Relaxed structures from a DFT study of bis(N,N'-diisopropylacetamidinato)nickel adsorbed on α-cristobalite SiO2(101) with 4.9 single silanols per nm²

They can include metastable forms and reference structures, such as a clean host or a free molecule. Learned potentials proposed many of the starting structures, and made any amorphous part.

A slab (C16H50N4NiO64Si32), relaxed in r2SCAN+rVV10 with the first 40 atoms held:
167
Lattice="12.8567 0 0 -2.0524 12.6918 0 0 0 32" pbc="T T F"
H 7.08 2.814 5
H 3.353 5.987 5
H -0.375 9.16 5
H 8.755 12.333 5
H 1.73 0.184 5.474
H 10.859 3.357 5.474
H 7.132 6.53 5.474
H 3.405 9.703 5.474
O 5.86 1.102 6.332
O 2.133 4.275 6.332
O 11.262 7.448 6.332
O 7.535 10.621 6.332
Si 6.589 2.542 6.355
Si 2.862 5.715 6.355
Si -0.866 8.888 6.355
Si 8.264 12.061 6.355
Si 2.254 0.294 6.843
O 9.267 0.518 6.773
Si 11.383 3.467 6.843
O 5.539 3.691 6.773
Si 7.656 6.64 6.843
O 1.812 6.864 6.773
Si 3.929 9.813 6.843
O 10.941 10.037 6.773
O 0 2.816 6.898
O 9.129 5.989 6.898
O 5.402 9.162 6.898
O 1.675 12.335 6.898
Si 5.232 0.017 7.345
O 2.383 1.84 7.29
Si 1.505 3.19 7.345
O 11.512 5.013 7.29
Si 10.634 6.363 7.345
O 7.785 8.186 7.29
Si 6.907 9.536 7.345
O 4.058 11.358 7.29
O 7.806 2.577 7.414
O 4.078 5.75 7.414
O 0.351 8.923 7.414
O 9.48 12.096 7.414
Si 10.778 11.24 7.849
Si 9.105 1.717 7.855
O 10.407 2.674 7.864
Si 5.376 4.893 7.857
O 6.682 5.844 7.865
Si 1.648 8.068 7.851
O 2.956 9.014 7.865
O -0.774 12.191 7.864
O 5.272 0.644 8.831
O 1.541 3.841 8.817
O 10.635 6.981 8.839
O 6.978 10.152 8.827
O 10.561 10.679 9.346
O 8.918 1.141 9.354
O 5.167 4.354 9.369
O 1.413 7.527 9.356
O 0.079 2.141 10.18
Si 0.86 3.559 10.244
O 1.788 11.631 10.216
Si 4.625 0.355 10.277
O 9.205 5.338 10.314
Si 9.998 6.751 10.303
O 5.509 8.495 10.256
Si 6.309 9.907 10.266
O 5.293 11.128 10.537
O 3.599 1.557 10.62
O -0.165 4.752 10.596
O 9.001 7.967 10.665
Si 9.387 1.336 10.894
Si 5.634 4.528 10.912
Si 1.924 7.685 10.882
Si 11.084 10.879 10.864
O 3.402 7.065 11.022
O -0.309 10.232 11.033
O 10.873 0.745 11.127
O 7.105 3.904 11.122
Si 12.421 1.124 11.339
O 9.481 2.9 11.284
O -1.641 12.444 11.258
O 5.781 0.352 11.406
O 2.017 3.551 11.374
Si 8.646 4.277 11.41
O 5.737 6.078 11.366
O 11.184 6.75 11.406
Si 4.924 7.474 11.376
O 2.032 9.229 11.363
O 7.449 9.92 11.409
Si 1.221 10.633 11.366
Si 3.336 2.691 11.741
Si 5.061 12.183 11.744
O 8.359 0.527 11.844
O 4.59 3.708 11.845
Si -0.366 5.868 11.754
O 0.915 6.854 11.838
Si 8.798 9.11 11.803
O 10.053 10.125 11.85
O 1.392 11.456 12.749
O -0.203 1.862 12.783
O 5.094 8.144 12.849
O 8.773 4.898 12.906
H 4.998 9.107 12.922
H 0.708 1.817 13.11
O 4.899 11.245 13.05
O 2.964 1.984 13.162
H -0.482 4.177 13.201
O -0.653 5.127 13.176
H 9.659 5.121 13.215
H 3.308 1.097 13.34
O 8.675 8.476 13.288
H 7.945 7.868 13.433
H 5.708 1.81 13.51
H 0.562 8.693 13.581
H 1.615 11.023 13.601
H 4.509 11.492 13.921
H 7.126 2.733 14.007
H -0.838 12.264 14.071
H -0.483 9.991 14.167
C 6.411 1.971 14.326
H 6.954 1.043 14.493
C 0.035 9.079 14.454
H -0.718 8.339 14.733
H 10.433 12.538 14.805
H 6.58 11.752 14.974
C -1.382 12.294 15.018
H 3.404 8.02 15.243
H 5.106 3.307 15.299
H 2.626 3.478 15.266
N 2.005 10.341 15.317
H -1.359 11.3 15.459
H 0.996 1.621 15.551
C 5.681 2.418 15.585
H 4.938 8.764 15.649
C 1.008 9.293 15.605
C 3.28 10.118 15.619
H 1.54 8.348 15.738
N 3.967 11.274 15.652
Ni 2.291 12.238 15.727
H 8.181 0.478 15.93
C 3.875 8.766 15.879
C 1.263 0.637 15.961
N 2.721 0.565 16.023
N 4.733 1.397 16.039
C 6.321 12.101 15.975
C 3.434 1.679 16.105
C 2.873 3.063 16.246
H 7.296 3.636 16.351
C 5.143 11.326 16.549
H 7.19 11.951 16.619
C 6.639 2.835 16.697
H 3.596 3.719 16.726
H 5.493 10.3 16.69
H 1.966 3.054 16.847
H 3.746 8.46 16.921
C 0.33 9.61 16.935
H -0.101 10.608 16.917
H 7.262 2.002 17.021
H -0.458 8.886 17.149
H 12.409 0.628 17.294
C 0.639 0.526 17.352
H 6.085 3.191 17.568
H 6.318 0.149 17.82
H 1.058 9.583 17.75
H -1.184 12.248 17.797
C 4.714 11.852 17.917
H 1.023 1.297 18.023
H 3.969 11.192 18.368
H 5.573 11.914 18.589

A slab (C16H50N4NiO64Si32, net moment 2 μB), relaxed in r2SCAN+rVV10 with the first 40 atoms held:
167
Lattice="12.8567 0 0 -2.0524 12.6918 0 0 0 32" pbc="T T F"
H 7.08 2.814 5
H 3.353 5.987 5
H -0.375 9.16 5
H 8.755 12.333 5
H 1.73 0.184 5.474
H 10.859 3.357 5.474
H 7.132 6.53 5.474
H 3.405 9.703 5.474
O 5.86 1.102 6.332
O 2.133 4.275 6.332
O 11.262 7.448 6.332
O 7.535 10.621 6.332
Si 6.589 2.542 6.355
Si 2.862 5.715 6.355
Si -0.866 8.888 6.355
Si 8.264 12.061 6.355
Si 2.254 0.294 6.843
O 9.267 0.518 6.773
Si 11.383 3.467 6.843
O 5.539 3.691 6.773
Si 7.656 6.64 6.843
O 1.812 6.864 6.773
Si 3.929 9.813 6.843
O 10.941 10.037 6.773
O 0 2.816 6.898
O 9.129 5.989 6.898
O 5.402 9.162 6.898
O 1.675 12.335 6.898
Si 5.232 0.017 7.345
O 2.383 1.84 7.29
Si 1.505 3.19 7.345
O 11.512 5.013 7.29
Si 10.634 6.363 7.345
O 7.785 8.186 7.29
Si 6.907 9.536 7.345
O 4.058 11.358 7.29
O 7.806 2.577 7.414
O 4.078 5.75 7.414
O 0.351 8.923 7.414
O 9.48 12.096 7.414
Si 1.649 8.066 7.844
Si 9.104 1.72 7.855
O 10.41 2.672 7.865
Si 5.375 4.893 7.851
O 6.681 5.843 7.865
O 2.953 9.02 7.864
Si 10.78 11.236 7.857
O -0.775 12.194 7.864
O 5.258 0.663 8.819
O 1.511 3.814 8.836
O 10.71 6.984 8.824
O 6.917 10.175 8.832
O 5.152 4.331 9.35
O 1.436 7.484 9.332
O 8.9 1.178 9.365
O 10.605 10.658 9.357
O 9.214 5.325 10.22
O 5.488 8.486 10.214
O 1.759 11.664 10.218
Si 4.594 0.39 10.256
O 0.113 2.14 10.298
Si 0.875 3.569 10.297
Si 10.029 6.727 10.254
Si 6.279 9.9 10.291
O 9.017 7.947 10.535
O 3.571 1.589 10.606
O -0.148 4.764 10.658
O 5.283 11.106 10.692
Si 1.955 7.682 10.848
Si 9.387 1.369 10.899
Si 5.661 4.508 10.875
Si 11.077 10.839 10.898
O 7.136 3.881 11.042
O 3.416 7.025 11.032
O 10.854 0.737 11.104
O -0.294 10.251 11.14
O 2.096 9.245 11.236
O 9.5 2.924 11.333
O 5.779 6.061 11.312
Si 4.946 7.453 11.34
O -1.694 12.4 11.3
O 5.754 0.401 11.375
Si 12.395 1.094 11.401
O 2.057 3.59 11.405
Si 8.663 4.304 11.356
O 11.157 6.718 11.408
O 7.457 9.864 11.401
Si 1.258 10.619 11.36
Si 8.783 9.004 11.736
Si 3.366 2.711 11.756
O 4.642 3.705 11.847
Si -0.344 5.916 11.789
O 0.908 6.932 11.818
O 10.044 10.02 11.838
Si 5.027 12.267 11.797
O 8.35 0.578 11.856
O 5.159 8.237 12.734
O 8.869 4.982 12.822
O 1.508 11.301 12.824
O 12.523 1.734 12.891
H 8.788 5.946 12.895
O 8.62 8.089 13.069
H 0.556 1.945 13.199
O 3.068 1.987 13.186
H 2.418 11.255 13.152
H 3.309 1.055 13.251
O -0.445 5.292 13.28
H 7.761 11.426 13.251
O 4.644 11.674 13.252
H 11.682 4.686 13.44
H 5.058 7.78 13.599
H 2.867 7.717 13.831
H 7.977 8.247 13.782
H 5.314 11.341 13.886
H 9.07 12.356 13.977
H 4.138 5.535 14.173
C 8.295 11.615 14.181
H 1.859 6.347 14.306
H 8.782 10.691 14.497
C 2.66 7.009 14.634
H 8.943 0.35 14.882
H 5.966 4.65 14.856
H 7.655 5.164 14.897
C 3.895 6.204 15.014
N 5.025 7.12 15.234
H 9.7 8.667 15.201
C 7.353 12.118 15.261
C 6.69 5.261 15.393
C 6.26 6.695 15.431
H 2.302 7.574 15.495
N 6.3 11.125 15.491
N 7.127 7.715 15.624
Ni 5.726 9.093 15.617
H 2.054 9.754 15.58
H 2.183 11.498 15.773
H 2.716 4.717 16.036
H 8.81 6.534 16.047
H 7.48 0.851 16.222
C 3.584 5.348 16.241
C 9.344 8.592 16.228
C 5.241 11.4 16.249
H 10.944 0.517 16.32
C 2.094 10.557 16.318
H 6.793 4.858 16.403
C 8.344 7.463 16.4
H 5.844 0.252 16.53
H 4.411 4.698 16.521
H 8.877 9.537 16.508
N 4.525 10.31 16.52
C 8.126 12.46 16.535
C 6.903 0.077 16.721
H 10.207 8.432 16.876
H 1.15 10.571 16.867
H 8.623 11.571 16.928
H 3.348 5.989 17.093
H 9.527 0.162 17.316
C 3.277 10.35 17.263
H 3.175 8.205 17.388
H 7.059 0.167 17.799
C 7.985 7.303 17.879
H 7.251 6.51 18.034
H 3.304 11.187 17.974
C 3.144 9.062 18.062
H 7.552 8.236 18.25
H 8.871 7.073 18.474
H 2.201 9.039 18.611
H 3.967 8.96 18.771

A slab (C16H50N4NiO64Si32), relaxed in r2SCAN+rVV10 with the first 40 atoms held:
167
Lattice="12.8567 0 0 -2.0524 12.6918 0 0 0 32" pbc="T T F"
H 7.08 2.814 5
H 3.353 5.987 5
H -0.375 9.16 5
H 8.755 12.333 5
H 1.73 0.184 5.474
H 10.859 3.357 5.474
H 7.132 6.53 5.474
H 3.405 9.703 5.474
O 5.86 1.102 6.332
O 2.133 4.275 6.332
O 11.262 7.448 6.332
O 7.535 10.621 6.332
Si 6.589 2.542 6.355
Si 2.862 5.715 6.355
Si -0.866 8.888 6.355
Si 8.264 12.061 6.355
Si 2.254 0.294 6.843
O 9.267 0.518 6.773
Si 11.383 3.467 6.843
O 5.539 3.691 6.773
Si 7.656 6.64 6.843
O 1.812 6.864 6.773
Si 3.929 9.813 6.843
O 10.941 10.037 6.773
O 0 2.816 6.898
O 9.129 5.989 6.898
O 5.402 9.162 6.898
O 1.675 12.335 6.898
Si 5.232 0.017 7.345
O 2.383 1.84 7.29
Si 1.505 3.19 7.345
O 11.512 5.013 7.29
Si 10.634 6.363 7.345
O 7.785 8.186 7.29
Si 6.907 9.536 7.345
O 4.058 11.358 7.29
O 7.806 2.577 7.414
O 4.078 5.75 7.414
O 0.351 8.923 7.414
O 9.48 12.096 7.414
Si 1.65 8.066 7.85
Si 10.778 11.235 7.85
Si 9.107 1.719 7.851
O 10.408 2.675 7.864
Si 5.38 4.893 7.853
O 6.68 5.85 7.863
O 2.953 9.02 7.863
O -0.776 12.191 7.864
O 5.248 0.617 8.844
O 1.472 3.823 8.839
O 10.686 7.029 8.803
O 6.934 10.2 8.813
O 1.458 7.492 9.347
O 10.567 10.634 9.334
O 8.919 1.15 9.35
O 5.214 4.323 9.358
O 9.251 5.331 10.192
Si 10.008 6.763 10.23
O 5.454 8.541 10.189
Si 6.248 9.954 10.245
Si 4.598 0.418 10.306
Si 0.867 3.605 10.324
O 1.688 11.74 10.345
O 0.124 2.166 10.357
O 8.939 7.941 10.525
O 3.632 1.674 10.614
O 5.244 11.163 10.597
O -0.159 4.79 10.723
Si 9.417 1.361 10.878
Si 5.701 4.558 10.887
Si 1.935 7.725 10.875
Si 11.06 10.818 10.864
O 10.875 0.718 11.107
O 3.408 7.097 11.109
O -0.332 10.18 11.08
O 9.549 2.927 11.25
O 7.18 3.969 11.15
O 5.804 6.133 11.236
O 2.082 9.287 11.245
O -1.673 12.379 11.244
Si 4.949 7.498 11.325
O 5.766 0.417 11.427
Si 12.418 1.073 11.419
O 2.08 3.655 11.395
Si 8.739 4.314 11.351
O 11.152 6.824 11.36
O 7.408 9.929 11.374
Si 1.192 10.627 11.416
Si 8.723 9.045 11.685
O 8.353 0.613 11.835
Si 3.392 2.788 11.763
Si -0.389 5.977 11.813
O 0.884 6.977 11.841
O 9.999 10.026 11.811
Si 5.06 12.275 11.77
O 4.665 3.787 11.857
O 9.01 5.035 12.798
O 5.176 8.201 12.786
O 12.555 1.627 12.936
O 1.391 11.267 12.884
H 6.107 8.286 13.039
H 9.937 5.001 13.088
H 8.625 7.317 13.096
O 8.376 8.253 13.078
H 0.581 1.873 13.238
O 3.068 2.07 13.188
H 2.901 5.94 13.212
H 4.659 10.624 13.186
O 4.948 11.542 13.213
H 3.449 1.198 13.343
O -0.718 5.346 13.26
H 1.47 10.708 13.694
H -0.972 10.755 13.693
H -0.596 5.904 14.092
H 10.533 11.775 14.205
C 2.807 5.631 14.25
H 3.373 4.707 14.385
H 1.755 5.422 14.433
H 9.873 9.495 14.529
C -1.566 11.069 14.547
H 4.275 7.067 14.77
H 2.6 12.513 15.009
C 3.325 6.715 15.183
N 2.417 7.858 15.199
H 4.922 8.886 15.18
C 10.634 9.878 15.216
H -0.909 11.593 15.239
H 0.843 12.565 15.199
H -0.063 4.038 15.349
H 9.69 6.093 15.351
H 9.113 7.771 15.373
Ni 0.598 8.331 15.446
N -1.258 8.791 15.419
C 2.815 9.08 15.445
N 1.752 9.929 15.429
H 4.384 10.546 15.49
N -0.537 6.728 15.603
C 11.229 7.558 15.616
C 4.222 9.499 15.744
C 1.784 12.414 15.728
C 9.824 7.074 15.808
C 0.221 4.439 16.323
H 1.293 4.621 16.318
H 9.22 11.084 16.305
C 1.834 11.046 16.402
H 3.937 0.512 16.475
C 9.939 10.289 16.514
H 4.291 5.366 16.57
C 3.596 6.207 16.599
C -0.574 5.69 16.661
H 11.238 5.369 16.751
H 4.45 9.367 16.805
H 9.589 6.977 16.872
H 2.801 10.984 16.91
H 9.401 9.458 16.97
H 0.019 3.675 17.076
H 2.678 5.874 17.082
H -0.224 10.973 17.062
H 4.033 6.992 17.219
H 10.656 10.665 17.244
C 0.774 10.893 17.484
H 0.855 6.688 17.938
C -0.16 6.29 18.002
H 0.853 9.915 17.967
H 0.891 11.669 18.244
H -0.819 7.116 18.281
H -0.191 5.54 18.796

A slab (C16H50N4NiO64Si32), relaxed in r2SCAN+rVV10 with the first 40 atoms held:
167
Lattice="12.8567 0 0 -2.0524 12.6918 0 0 0 32" pbc="T T F"
H 7.08 2.814 5
H 3.353 5.987 5
H -0.375 9.16 5
H 8.755 12.333 5
H 1.73 0.184 5.474
H 10.859 3.357 5.474
H 7.132 6.53 5.474
H 3.405 9.703 5.474
O 5.86 1.102 6.332
O 2.133 4.275 6.332
O 11.262 7.448 6.332
O 7.535 10.621 6.332
Si 6.589 2.542 6.355
Si 2.862 5.715 6.355
Si -0.866 8.888 6.355
Si 8.264 12.061 6.355
Si 2.254 0.294 6.843
O 9.267 0.518 6.773
Si 11.383 3.467 6.843
O 5.539 3.691 6.773
Si 7.656 6.64 6.843
O 1.812 6.864 6.773
Si 3.929 9.813 6.843
O 10.941 10.037 6.773
O 0 2.816 6.898
O 9.129 5.989 6.898
O 5.402 9.162 6.898
O 1.675 12.335 6.898
Si 5.232 0.017 7.345
O 2.383 1.84 7.29
Si 1.505 3.19 7.345
O 11.512 5.013 7.29
Si 10.634 6.363 7.345
O 7.785 8.186 7.29
Si 6.907 9.536 7.345
O 4.058 11.358 7.29
O 7.806 2.577 7.414
O 4.078 5.75 7.414
O 0.351 8.923 7.414
O 9.48 12.096 7.414
Si 10.777 11.239 7.847
Si 9.106 1.717 7.855
O 10.407 2.676 7.863
Si 5.376 4.893 7.857
O 6.681 5.844 7.865
Si 1.649 8.069 7.855
O 2.957 9.016 7.864
O -0.775 12.191 7.864
O 5.287 0.631 8.833
O 1.529 3.835 8.821
O 10.625 6.987 8.837
O 6.969 10.163 8.82
O 10.555 10.666 9.339
O 8.933 1.143 9.356
O 5.165 4.348 9.367
O 1.429 7.548 9.369
O 0.05 2.17 10.218
O 5.463 8.53 10.237
Si 6.273 9.938 10.249
O 1.752 11.664 10.24
Si 4.619 0.371 10.273
Si 0.847 3.579 10.253
O 9.165 5.362 10.304
Si 9.969 6.769 10.295
O 5.266 11.173 10.5
O 3.612 1.606 10.559
O -0.162 4.788 10.598
O 8.975 7.992 10.649
Si 9.383 1.36 10.898
Si 5.623 4.54 10.91
Si 1.905 7.731 10.906
Si 11.061 10.88 10.86
O 7.089 3.915 11.141
O 3.38 7.111 11.092
O -0.337 10.229 11.055
O 10.86 0.764 11.175
O -1.656 12.448 11.23
O 9.476 2.928 11.267
O 5.724 6.099 11.329
O 5.758 0.364 11.422
Si 12.414 1.128 11.365
O 2.007 3.564 11.382
Si 8.631 4.298 11.41
O 11.144 6.761 11.407
Si 4.922 7.501 11.372
O 2.011 9.278 11.382
O 7.414 9.95 11.392
Si 1.182 10.671 11.393
Si 3.335 2.702 11.712
Si 5.054 12.203 11.735
O 8.334 0.57 11.841
Si -0.39 5.902 11.754
O 0.869 6.911 11.841
Si 8.757 9.134 11.785
O 10.015 10.144 11.845
O 4.576 3.731 11.852
O -0.169 1.808 12.829
O 5.194 8.159 12.835
O 1.325 11.529 12.756
O 8.771 4.918 12.904
H 5.002 9.104 12.953
O 4.922 11.24 13.019
H 3.287 0.978 13.121
H 0.765 1.816 13.088
O 2.984 1.901 13.093
H -0.461 4.226 13.231
O -0.675 5.164 13.177
H 9.657 5.156 13.203
O 8.607 8.502 13.271
H 7.839 7.936 13.398
H 5.991 1.739 13.605
H 1.309 11.211 13.689
H 2.292 8.437 13.813
H 5.011 11.457 13.978
H -1.084 10.655 14.239
H 2.219 6.758 14.358
H -0.074 9.224 14.44
H 7.562 11.475 14.465
H 8.895 0.386 14.571
C 6.256 1.95 14.642
H 6.634 2.972 14.691
C 2.271 7.795 14.695
H 7.057 1.27 14.928
H 4.332 7.538 14.975
C -0.708 9.935 14.97
H 4.236 2.355 15.086
C 7.315 12.286 15.154
H 1.36 8.004 15.251
H 1.334 0.585 15.387
H 7.157 9.332 15.426
H 11.291 9.389 15.368
N 4.622 0.372 15.523
C 5.041 1.769 15.541
C 3.519 8.012 15.531
H 6.085 7.934 15.565
N 3.857 9.431 15.639
N 1.234 11.344 15.551
H 8.248 12.684 15.561
H 2.443 1.923 15.719
Ni 3.201 11.253 15.678
C 1.321 12.683 15.681
C 5.102 9.827 15.792
N 5.178 11.172 15.763
C 2.209 0.891 15.964
C 6.292 8.929 15.952
C 0.051 10.654 16.084
C 6.407 11.799 16.283
H -0.629 11.412 16.488
H 7.777 1.102 16.805
H 3.171 6.28 16.777
H 6.956 11.028 16.832
C 3.429 7.335 16.897
H 1.144 8.996 16.936
H 1.94 0.843 17.023
C 5.234 2.282 16.966
H 5.617 3.305 16.958
H 6.558 8.827 17.007
C 0.429 9.751 17.249
C 8.173 0.212 17.289
H 4.38 7.394 17.429
H 5.93 1.657 17.523
H 4.283 2.28 17.503
H 2.668 7.802 17.523
H -0.454 9.247 17.649
H 9.098 0.496 17.795
H 0.89 10.334 18.049
H 5.404 12.568 18.04
